Relaxed structures from a DFT study of the asymmetric 44.4° grain boundary (1 -11 5)/(-1 -1 1) (Σ21) in L12 Al3Sc

They can include metastable forms and reference structures, such as a clean host or a free molecule. Learned potentials proposed many of the starting structures, and made any amorphous part.

A form of the boundary (288 Al and 96 Sc atoms), relaxed in r2SCAN:
384
Lattice="10.0101 0 -0.0103 5.0051 20.2277 -0.0018 -4.9111 -2.0034 33.1344" pbc="T T T"
Al 4.165 1.862 0.15
Sc 9.168 1.857 0.157
Al 6.678 11.973 0.185
Al 11.687 11.969 0.187
Al 2.487 5.57 0.482
Sc 7.499 5.572 0.471
Al 5.022 15.69 0.542
Al 10.022 15.69 0.539
Sc 5.843 9.287 0.822
Al 10.844 9.291 0.836
Al 8.35 19.4 0.841
Al 13.347 19.399 0.846
Al 1.655 2.892 1.158
Al 6.667 2.892 1.165
Sc 4.185 13.009 1.208
Al 9.184 13.002 1.21
Al 4.998 6.603 1.482
Al 9.996 6.602 1.497
Al 7.52 16.715 1.544
Sc 12.529 16.713 1.553
Al 0.822 0.207 1.865
Sc 5.836 0.209 1.862
Al 3.345 10.321 1.861
Al 8.338 10.326 1.87
Sc 4.161 3.918 2.168
Al 9.163 3.922 2.173
Al 6.692 14.025 2.237
Al 11.696 14.032 2.222
Sc 2.495 7.636 2.509
Al 7.493 7.632 2.517
Al 10.028 17.749 2.572
Al 5.017 17.754 2.566
Al 3.325 1.249 2.855
Al 8.333 1.24 2.878
Al 5.847 11.348 2.886
Sc 10.857 11.352 2.886
Al 1.651 4.951 3.181
Al 6.665 4.958 3.173
Sc 9.198 15.058 3.244
Al 4.206 15.067 3.258
Al 5.01 8.663 3.511
Al 9.998 8.668 3.523
Sc 7.521 18.809 3.528
Al 12.537 18.792 3.556
Sc 0.816 2.262 3.865
Al 5.817 2.264 3.882
Al 3.367 12.38 3.913
Al 8.351 12.373 3.921
Al 4.151 5.973 4.174
Sc 9.156 5.982 4.199
Al 6.696 16.095 4.256
Al 11.712 16.091 4.264
Al 2.484 9.69 4.549
Sc 7.493 9.683 4.573
Al 9.996 19.816 4.587
Al 4.982 19.829 4.653
Al 3.301 3.302 4.868
Al 8.32 3.302 4.884
Al 10.877 13.413 4.935
Sc 5.869 13.411 4.991
Al 1.633 7.024 5.201
Al 6.671 7.016 5.265
Sc 4.19 17.114 5.287
Al 9.182 17.12 5.259
Sc 7.466 0.644 5.583
Al 2.502 0.654 5.598
Al 4.989 10.711 5.568
Al 10.018 10.721 5.609
Sc 5.805 4.345 5.836
Al 0.795 4.313 5.871
Al 3.393 14.439 5.98
Al 8.393 14.429 5.969
Sc 4.142 8.018 6.13
Al 6.694 18.206 6.067
Al 11.681 18.205 6.132
Al 9.181 8.066 6.219
Al 4.937 1.671 6.587
Sc 2.519 11.712 6.585
Al 7.502 11.695 6.58
Al -0.064 1.607 6.66
Al 3.291 5.354 6.835
Al 8.266 5.318 6.934
Sc 10.887 15.477 6.968
Al 5.938 15.532 7.103
Al 1.617 9.078 7.406
Al 6.535 9.135 7.409
Sc 9.129 19.15 7.39
Sc 2.46 2.751 7.637
Al 10.056 12.779 7.6
Al 7.473 2.739 7.697
Sc 0.766 6.325 7.862
Al 5.022 12.574 7.863
Al 5.751 6.355 8.027
Sc 3.975 19.216 8.098
Al 1.593 0.192 8.237
Al 3.563 16.31 8.183
Al 8.464 16.307 8.172
Al 4.14 9.993 8.26
Sc 9.14 10.168 8.301
Al 6.436 0.302 8.364
Al -0.162 3.663 8.428
Al 4.968 3.733 8.448
Al 2.615 13.776 8.476
Al 6.476 17.88 8.493
Sc 7.577 13.6 8.579
Al 11.292 17.749 8.645
Al 3.246 7.454 8.662
Al 8.205 7.462 8.671
Al 3.385 0.478 10.279
Al 3.326 11.969 10.419
Al 0.998 4.782 10.539
Al 10.943 10.535 10.549
Sc 5.956 10.607 10.471
Al 8.388 17.898 10.472
Al 8.321 0.46 10.593
Sc 0.858 1.868 10.604
Al 5.873 1.948 10.575
Al 3.409 3.321 10.579
Al 8.365 3.295 10.624
Sc 0.929 7.699 10.634
Al 5.913 7.676 10.592
Al 8.47 11.858 10.622
Al 5.632 13.432 10.567
Sc 10.772 13.427 10.563
Sc 5.81 16.272 10.565
Al 3.283 17.789 10.626
Al 5.721 19.236 10.635
Al 3.466 9.119 10.733
Al 3.278 14.912 10.717
Al 8.447 15.097 10.708
Sc 5.965 4.826 10.796
Al 8.561 6.015 10.78
Al 3.443 6.153 10.811
Al 8.413 9.113 10.801
Al 10.792 16.364 10.753
Sc 10.843 19.313 10.823
Al 5.009 12.012 12.914
Sc 7.51 13.448 12.913
Sc 7.519 19.265 12.945
Al 0.028 0.464 13.007
Al 2.535 1.888 12.986
Sc 7.539 1.888 13.015
Al 0.038 3.343 12.981
Al 5.053 3.329 13.04
Sc 2.568 4.751 13.044
Al 0.083 6.214 13.048
Al 2.551 7.658 13.047
Al 5.065 9.133 12.983
Al 10.068 9.107 13.025
Sc 2.525 10.569 12.998
Al 7.52 10.558 12.998
Al 10.022 11.981 12.957
Al 2.487 13.445 12.974
Al 5.007 14.894 12.972
Al 10.021 14.892 13.018
Al 7.507 16.365 12.969
Al 5.027 17.774 12.988
Al 12.559 19.247 13.036
Al 5.02 0.477 13.066
Al 7.563 4.76 13.108
Al 5.069 6.246 13.071
Sc 7.565 7.637 13.069
Sc 2.512 16.363 13.058
Al 10.006 17.811 13.051
Al 4.204 10.564 15.346
Al 1.68 12.01 15.349
Al 6.689 12.013 15.329
Sc 4.183 13.449 15.325
Al 9.175 13.449 15.336
Al 6.689 14.895 15.335
Al 1.699 0.447 15.369
Al 6.699 0.448 15.395
Al -0.789 1.888 15.384
Sc 4.196 1.895 15.392
Al 1.71 3.323 15.398
Al 6.718 3.335 15.417
Sc -0.769 4.776 15.414
Al 4.226 4.781 15.426
Al 1.727 6.218 15.417
Al 6.725 6.222 15.428
Sc 4.217 7.678 15.398
Al 9.233 7.667 15.394
Al 1.705 9.119 15.388
Al 6.716 9.112 15.393
Sc 9.201 10.558 15.368
Al 1.677 14.891 15.37
Al 4.199 16.339 15.378
Sc 9.187 16.343 15.372
Al 6.699 17.79 15.364
Al 11.691 17.798 15.397
Sc 4.203 19.223 15.367
Al 9.185 19.236 15.391
Al 0.885 -1.007 17.738
Al -1.621 0.432 17.733
Al 3.354 9.117 17.737
Al 8.365 9.111 17.742
Al 0.837 10.562 17.736
Sc 5.853 10.552 17.731
Al 3.345 12.008 17.702
Al 8.343 12.011 17.712
Al 5.844 13.449 17.704
Sc 10.839 13.454 17.716
Al 3.352 14.895 17.712
Al 8.36 14.906 17.731
Sc 5.874 16.334 17.738
Al 10.859 16.342 17.745
Al 3.371 17.781 17.734
Sc 5.867 -0.993 17.763
Al 3.371 0.439 17.766
Sc 0.883 1.887 17.758
Al 5.871 1.891 17.752
Al 3.381 3.335 17.795
Al 8.393 3.339 17.76
Al 0.895 4.781 17.794
Sc 5.887 4.781 17.805
Al 3.381 6.217 17.8
Al 8.39 6.22 17.78
Sc 0.869 7.671 17.761
Al 5.866 7.666 17.784
Al 8.372 17.783 17.761
Al 2.507 13.47 20.022
Al -2.489 -1.017 20.094
Al 0.064 0.419 20.078
Al 5.043 0.456 20.141
Sc 7.558 1.867 20.071
Al 0.049 3.338 20.111
Al 2.55 7.672 20.132
Sc 7.545 7.661 20.131
Al 0.002 9.123 20.105
Al 5.005 9.097 20.147
Sc 2.505 10.593 20.061
Al 7.519 10.572 20.082
Al 5.001 11.984 20.058
Al 9.987 12.016 20.082
Sc 7.502 13.478 20.086
Al 5.017 14.901 20.09
Al 10.032 14.887 20.148
Sc 2.531 16.342 20.114
Al 7.535 16.342 20.143
Al 5.05 17.753 20.064
Al 10.042 17.766 20.122
Sc 2.552 -1.035 20.185
Al 2.563 1.865 20.16
Al 5.063 3.336 20.158
Sc 2.56 4.782 20.217
Al 7.583 4.785 20.156
Al 0.048 6.249 20.173
Al 5.061 6.218 20.216
Sc -0.773 -1.083 22.307
Al 1.657 9.117 22.328
Al 6.628 12.076 22.319
Al 1.509 12.215 22.35
Sc 4.105 13.404 22.334
Al -0.722 1.866 22.377
Al 1.623 3.133 22.422
Al 6.792 3.318 22.413
Al 6.604 9.111 22.397
Al 4.349 -1.006 22.495
Al 6.787 0.441 22.504
Al 1.6 6.372 22.508
Sc 9.141 10.531 22.496
Al 4.157 10.554 22.538
Al 1.705 14.935 22.506
Sc 9.212 16.362 22.526
Al 1.749 17.77 22.536
Sc 4.26 1.958 22.565
Sc -0.702 4.803 22.567
Al 4.438 4.798 22.562
Al -0.873 7.695 22.581
Al 9.072 13.448 22.591
Al 6.661 14.909 22.551
Al 4.198 16.282 22.554
Al 1.682 0.332 22.657
Al 6.744 6.261 22.71
Sc 4.114 7.623 22.659
Al 6.685 17.752 22.851
Al -1.222 0.481 24.485
Al 1.865 10.768 24.459
Al 6.824 10.776 24.468
Al 3.594 0.35 24.636
Sc 2.493 4.63 24.551
Al 7.456 4.454 24.654
Al 5.102 14.497 24.681
Al 10.232 14.567 24.701
Sc 0.93 8.062 24.829
Al 3.634 17.928 24.765
Al 6.507 1.92 24.947
Al 5.93 8.237 24.87
Al 8.477 18.037 24.892
Sc 6.095 -0.986 25.032
Al 1.606 1.923 24.957
Al 4.319 11.875 25.103
Al 5.048 5.655 25.267
Sc 9.304 11.905 25.268
Al 2.597 15.491 25.433
Al 0.014 5.45 25.529
Sc 7.61 15.478 25.493
Sc 0.941 -0.92 25.74
Al 3.535 9.095 25.72
Al 8.453 9.151 25.723
Al 4.132 2.697 26.027
Sc -0.817 2.753 26.162
Al 1.804 12.911 26.196
Al 6.779 12.876 26.294
Al 2.568 6.535 26.55
Sc 7.551 6.518 26.545
Al 5.133 16.559 26.542
Al 10.134 16.623 26.47
Al 0.889 10.164 26.911
Al -1.611 0.025 26.998
Sc 5.928 10.212 27
Al 3.376 0.023 27.062
Al 1.677 3.801 27.161
Al 6.677 3.791 27.15
Sc 4.265 13.885 27.294
Al 9.276 13.917 27.258
Al 0.052 7.509 27.521
Sc 2.604 17.585 27.546
Al 7.568 17.576 27.532
Al 5.081 7.518 27.562
Sc 5.88 1.116 27.842
Al 0.888 1.11 27.87
Al 3.399 11.214 27.865
Al 8.437 11.206 27.929
Sc 4.201 4.818 28.139
Al -0.807 4.817 28.195
Al 1.75 14.928 28.245
Al 6.769 14.928 28.262
Al 0.074 -1.586 28.542
Al 5.088 -1.599 28.476
Sc 2.577 8.547 28.557
Al 7.586 8.54 28.581
Al -1.642 2.139 28.866
Al 3.374 2.135 28.874
Sc 0.914 12.248 28.93
Al 5.919 12.257 28.956
Al 6.704 5.849 29.217
Al 1.719 5.857 29.209
Al 4.254 15.966 29.248
Sc 9.254 15.967 29.265
Al -2.467 -0.563 29.574
Sc 2.549 -0.579 29.601
Al 0.072 9.562 29.606
Al 5.061 9.566 29.619
Sc 0.873 3.172 29.886
Al 5.864 3.163 29.872
Al 8.419 13.279 29.949
Al 3.405 13.272 29.957
Sc -0.787 6.877 30.244
Al 4.223 6.882 30.244
Al 1.737 16.99 30.252
Al 6.745 16.98 30.275
Al 0.042 0.481 30.557
Al 5.053 0.476 30.563
Al 2.577 10.598 30.612
Sc 7.575 10.593 30.621
Al -1.626 4.198 30.908
Al 3.378 4.205 30.893
Al 0.907 14.308 30.956
Sc 5.909 14.312 30.962
Al 1.732 7.904 31.26
Al 6.725 7.909 31.269
Sc 4.234 18.021 31.268
Al 9.248 18.023 31.265
Sc -2.458 1.517 31.577
Al 2.55 1.515 31.586
Al 0.074 11.628 31.633
Al 5.072 11.627 31.648
Al 0.887 5.228 31.919
Sc 5.885 5.221 31.922
Al 3.403 15.338 31.965
Al 8.415 15.337 31.971
Al -3.276 -1.17 32.284
Al 1.721 -1.17 32.288
Al -0.774 8.939 32.293
Sc 4.227 8.943 32.308
Al 0.048 2.54 32.591
Al 5.049 2.54 32.588
Al 7.583 12.66 32.648
Sc 2.571 12.657 32.658
Al -1.617 6.261 32.943
Al 3.392 6.256 32.945
Sc 0.902 16.373 32.972
Al 5.905 16.368 32.98

A form of the boundary (288 Al and 96 Sc atoms), relaxed in r2SCAN:
384
Lattice="10.0101 0 0.0002 5.0051 20.2277 -0.019 -4.9509 -1.9625 33.1329" pbc="T T T"
Al 4.165 1.862 0.15
Sc 9.168 1.857 0.157
Al 6.678 11.973 0.185
Al 11.687 11.969 0.187
Al 2.487 5.57 0.482
Sc 7.499 5.573 0.472
Al 5.022 15.689 0.542
Al 10.022 15.689 0.539
Sc 5.843 9.287 0.822
Al 10.844 9.291 0.836
Al 8.349 19.4 0.841
Al 13.347 19.399 0.846
Al 1.655 2.893 1.158
Al 6.667 2.892 1.165
Sc 4.185 13.009 1.208
Al 9.183 13.002 1.21
Al 4.998 6.603 1.482
Al 9.997 6.602 1.497
Al 7.52 16.715 1.544
Sc 12.528 16.713 1.553
Al 0.822 0.207 1.865
Sc 5.836 0.209 1.861
Al 3.345 10.321 1.861
Al 8.338 10.326 1.87
Sc 4.161 3.918 2.168
Al 9.163 3.922 2.174
Al 6.692 14.025 2.237
Al 11.696 14.032 2.222
Sc 2.495 7.637 2.509
Al 7.493 7.632 2.518
Al 10.028 17.749 2.572
Al 5.017 17.754 2.566
Al 3.325 1.249 2.854
Al 8.333 1.24 2.878
Al 5.847 11.348 2.886
Sc 10.857 11.352 2.886
Al 1.652 4.951 3.181
Al 6.665 4.958 3.173
Sc 9.197 15.059 3.243
Al 4.206 15.067 3.258
Al 5.01 8.663 3.511
Al 9.999 8.668 3.524
Sc 7.521 18.809 3.529
Al 12.537 18.793 3.555
Sc 0.816 2.263 3.864
Al 5.817 2.264 3.881
Al 3.367 12.38 3.913
Al 8.351 12.373 3.921
Al 4.151 5.973 4.174
Sc 9.157 5.983 4.2
Al 6.696 16.095 4.256
Al 11.711 16.091 4.263
Al 2.484 9.69 4.55
Sc 7.493 9.683 4.574
Al 9.996 19.816 4.587
Al 4.982 19.829 4.652
Al 3.301 3.302 4.867
Al 8.32 3.302 4.884
Al 10.877 13.413 4.935
Sc 5.869 13.412 4.991
Al 1.634 7.025 5.201
Al 6.671 7.016 5.265
Sc 4.189 17.114 5.286
Al 9.182 17.12 5.259
Sc 7.466 0.644 5.582
Al 2.502 0.655 5.597
Al 4.989 10.712 5.568
Al 10.018 10.722 5.61
Sc 5.805 4.344 5.836
Al 0.795 4.312 5.872
Al 3.394 14.439 5.98
Al 8.392 14.43 5.968
Sc 4.142 8.018 6.131
Al 6.693 18.206 6.067
Al 11.68 18.205 6.131
Al 9.182 8.066 6.219
Al 4.937 1.67 6.586
Sc 2.519 11.713 6.585
Al 7.502 11.695 6.58
Al -0.065 1.608 6.658
Al 3.292 5.354 6.836
Al 8.266 5.319 6.934
Sc 10.887 15.477 6.967
Al 5.936 15.535 7.104
Al 1.618 9.079 7.408
Al 6.535 9.135 7.411
Sc 9.128 19.151 7.389
Sc 2.46 2.751 7.636
Al 10.056 12.781 7.6
Al 7.475 2.738 7.695
Sc 0.767 6.325 7.862
Al 5.022 12.575 7.864
Al 5.754 6.354 8.028
Sc 3.974 19.216 8.099
Al 1.591 0.194 8.238
Al 3.56 16.31 8.184
Al 8.465 16.308 8.172
Al 4.14 9.994 8.26
Sc 9.14 10.17 8.302
Al 6.434 0.302 8.364
Al -0.162 3.663 8.427
Al 4.97 3.732 8.449
Al 2.613 13.776 8.476
Al 6.479 17.883 8.495
Sc 7.576 13.602 8.578
Al 11.29 17.749 8.645
Al 3.248 7.454 8.663
Al 8.207 7.463 8.671
Al 3.383 0.48 10.28
Al 3.325 11.972 10.421
Al 0.995 4.784 10.54
Sc 5.954 10.608 10.472
Al 8.388 17.899 10.475
Al 8.319 0.462 10.593
Sc 0.856 1.87 10.605
Al 5.87 1.949 10.576
Al 3.407 3.323 10.579
Al 8.362 3.297 10.623
Sc 0.926 7.701 10.635
Al 5.911 7.678 10.591
Al 10.941 10.537 10.551
Al 8.467 11.861 10.623
Al 5.632 13.434 10.568
Sc 10.77 13.428 10.564
Sc 5.807 16.274 10.565
Al 3.281 17.79 10.626
Al 5.718 19.238 10.635
Al 3.463 9.121 10.733
Al 3.276 14.914 10.718
Al 8.444 15.098 10.708
Sc 5.962 4.829 10.796
Al 8.557 6.017 10.782
Al 3.438 6.155 10.813
Al 8.41 9.115 10.802
Al 10.79 16.365 10.754
Sc 10.842 19.315 10.823
Al 5.007 12.014 12.915
Sc 7.508 13.45 12.915
Sc 7.516 19.267 12.946
Al 0.025 0.466 13.008
Al 2.532 1.89 12.987
Sc 7.537 1.891 13.015
Al 0.035 3.345 12.982
Al 5.05 3.331 13.04
Sc 2.565 4.753 13.045
Al 0.08 6.216 13.049
Al 2.548 7.66 13.048
Al 5.062 9.135 12.983
Al 10.065 9.109 13.026
Sc 2.523 10.571 12.999
Al 7.517 10.56 12.999
Al 10.02 11.982 12.958
Al 2.485 13.447 12.975
Al 5.005 14.896 12.972
Al 10.019 14.894 13.019
Al 7.505 16.367 12.97
Al 5.025 17.776 12.989
Al 12.557 19.249 13.037
Al 5.018 0.479 13.066
Al 7.56 4.762 13.109
Al 5.066 6.248 13.072
Sc 7.562 7.639 13.07
Sc 2.51 16.365 13.059
Al 10.004 17.813 13.052
Al 4.202 10.566 15.346
Al 6.687 12.015 15.331
Sc 4.181 13.451 15.326
Al 9.173 13.451 15.337
Al 6.687 14.898 15.336
Al 1.696 0.449 15.369
Al 6.697 0.451 15.396
Al -0.792 1.89 15.385
Sc 4.194 1.897 15.392
Al 1.708 3.325 15.399
Al 6.715 3.337 15.418
Sc -0.771 4.778 15.414
Al 4.224 4.783 15.426
Al 1.724 6.221 15.418
Al 6.722 6.224 15.428
Sc 4.215 7.68 15.399
Al 9.231 7.669 15.395
Al 1.703 9.121 15.388
Al 6.713 9.115 15.393
Sc 9.199 10.56 15.369
Al 1.678 12.012 15.35
Al 1.675 14.893 15.371
Al 4.197 16.341 15.379
Sc 9.185 16.345 15.373
Al 6.697 17.793 15.365
Al 11.689 17.8 15.398
Sc 4.201 19.225 15.367
Al 9.183 19.239 15.392
Al 0.882 -1.005 17.739
Al -1.624 0.434 17.733
Al 3.352 9.119 17.738
Al 8.362 9.113 17.743
Al 0.834 10.564 17.736
Sc 5.85 10.554 17.732
Al 3.343 12.01 17.703
Al 8.341 12.013 17.713
Al 5.841 13.451 17.705
Sc 10.836 13.456 17.717
Al 3.35 14.897 17.713
Al 8.357 14.909 17.732
Sc 5.871 16.337 17.739
Al 10.857 16.344 17.746
Al 3.368 17.783 17.735
Sc 5.865 -0.991 17.764
Al 3.368 0.441 17.766
Sc 0.88 1.889 17.758
Al 5.868 1.893 17.752
Al 3.378 3.336 17.795
Al 8.39 3.341 17.76
Al 0.892 4.783 17.794
Sc 5.884 4.783 17.805
Al 3.378 6.219 17.8
Al 8.387 6.221 17.781
Sc 0.867 7.674 17.762
Al 5.863 7.668 17.785
Al 8.369 17.785 17.762
Al 2.505 13.472 20.022
Al -2.492 -1.015 20.094
Al 0.061 0.421 20.079
Al 5.04 0.458 20.142
Sc 7.555 1.869 20.072
Al 0.046 3.34 20.112
Al 2.548 7.674 20.133
Sc 7.542 7.663 20.132
Al 0 9.125 20.105
Al 5.003 9.099 20.148
Sc 2.503 10.595 20.061
Al 7.517 10.574 20.083
Al 4.999 11.986 20.059
Al 9.985 12.018 20.082
Sc 7.5 13.481 20.086
Al 5.015 14.903 20.092
Al 10.03 14.889 20.149
Sc 2.529 16.343 20.116
Al 7.533 16.344 20.144
Al 5.047 17.755 20.065
Al 10.04 17.768 20.123
Sc 2.549 -1.033 20.186
Al 2.56 1.867 20.161
Al 5.06 3.338 20.159
Sc 2.557 4.784 20.217
Al 7.58 4.787 20.156
Al 5.058 6.22 20.216
Al 0.045 6.251 20.173
Sc -0.777 -1.081 22.308
Al 1.655 9.119 22.329
Al 6.627 12.079 22.319
Al 1.508 12.217 22.349
Sc 4.103 13.405 22.335
Al -0.725 1.869 22.377
Al 1.621 3.136 22.423
Al 6.789 3.32 22.413
Al 6.603 9.113 22.398
Al 4.347 -1.004 22.496
Al 6.784 0.444 22.505
Al 1.598 6.373 22.508
Sc 9.139 10.533 22.497
Al 4.154 10.556 22.54
Al 1.703 14.937 22.508
Sc 9.209 16.364 22.526
Al 1.747 17.771 22.538
Sc 4.258 1.96 22.566
Sc -0.705 4.806 22.567
Al 4.433 4.8 22.563
Al -0.876 7.697 22.581
Al 9.07 13.45 22.591
Al 6.658 14.911 22.552
Al 4.195 16.284 22.555
Al 1.677 0.335 22.656
Al 6.74 6.262 22.71
Sc 4.111 7.625 22.659
Al 6.682 17.754 22.851
Al -1.225 0.485 24.486
Al 1.858 10.771 24.46
Al 6.817 10.78 24.468
Al 3.586 0.351 24.636
Sc 2.489 4.632 24.554
Al 7.452 4.458 24.655
Al 5.095 14.502 24.682
Al 10.227 14.571 24.704
Sc 0.925 8.064 24.83
Al 3.631 17.932 24.767
Al 6.505 1.924 24.947
Al 5.925 8.24 24.871
Al 8.474 18.04 24.893
Sc 6.091 -0.982 25.033
Al 1.6 1.926 24.959
Al 4.311 11.88 25.103
Al 5.044 5.659 25.267
Sc 9.298 11.909 25.269
Al 2.59 15.496 25.436
Al 0.009 5.453 25.531
Sc 7.605 15.483 25.495
Sc 0.937 -0.917 25.742
Al 3.53 9.099 25.72
Al 8.448 9.155 25.723
Al 4.129 2.699 26.027
Sc -0.822 2.756 26.164
Al 1.799 12.915 26.197
Al 6.773 12.88 26.295
Sc 7.547 6.521 26.546
Al 5.128 16.564 26.545
Al 10.13 16.626 26.473
Al 2.563 6.539 26.551
Al 0.883 10.168 26.912
Al -1.615 0.029 27
Sc 5.923 10.216 27
Al 3.373 0.028 27.064
Al 1.673 3.804 27.163
Al 6.672 3.794 27.151
Sc 4.26 13.89 27.296
Al 9.27 13.921 27.26
Al 0.047 7.512 27.521
Sc 2.599 17.59 27.549
Al 7.563 17.579 27.534
Al 5.076 7.522 27.563
Sc 5.876 1.12 27.845
Al 0.883 1.114 27.872
Al 3.394 11.218 27.866
Al 8.431 11.209 27.93
Sc 4.197 4.822 28.14
Al -0.812 4.821 28.197
Al 1.745 14.932 28.247
Al 6.764 14.932 28.264
Al 0.069 -1.582 28.545
Al 5.083 -1.595 28.479
Al 7.581 8.544 28.582
Sc 2.572 8.551 28.557
Al -1.646 2.143 28.868
Al 3.37 2.139 28.875
Sc 0.908 12.251 28.931
Al 5.914 12.261 28.957
Al 1.714 5.861 29.21
Al 6.698 5.853 29.218
Al 4.249 15.97 29.25
Sc 9.249 15.971 29.267
Al -2.472 -0.559 29.576
Sc 2.544 -0.575 29.602
Al 0.067 9.565 29.608
Al 5.055 9.571 29.62
Sc 0.868 3.175 29.888
Al 5.859 3.167 29.873
Al 3.4 13.276 29.958
Al 8.413 13.283 29.95
Sc -0.792 6.882 30.245
Al 4.218 6.886 30.245
Al 1.732 16.994 30.253
Al 6.74 16.985 30.277
Al 0.037 0.485 30.559
Al 5.048 0.48 30.565
Al 2.572 10.602 30.613
Sc 7.57 10.597 30.622
Al -1.631 4.202 30.91
Al 3.373 4.209 30.894
Al 0.902 14.311 30.958
Sc 5.904 14.316 30.964
Al 1.727 7.908 31.261
Al 6.72 7.913 31.27
Sc 4.229 18.025 31.27
Al 9.243 18.027 31.266
Sc -2.463 1.521 31.578
Al 2.545 1.519 31.587
Al 0.069 11.632 31.634
Al 5.067 11.631 31.649
Al 0.882 5.232 31.921
Sc 5.88 5.225 31.923
Al 3.398 15.342 31.966
Al 8.41 15.341 31.973
Al -3.281 -1.165 32.286
Al 1.716 -1.166 32.29
Al -0.779 8.943 32.295
Sc 4.222 8.947 32.309
Al 0.043 2.545 32.593
Al 5.044 2.545 32.589
Al 7.578 12.664 32.649
Sc 2.566 12.661 32.66
Al -1.622 6.265 32.944
Al 3.387 6.261 32.946
Sc 0.897 16.377 32.974
Al 5.9 16.372 32.981
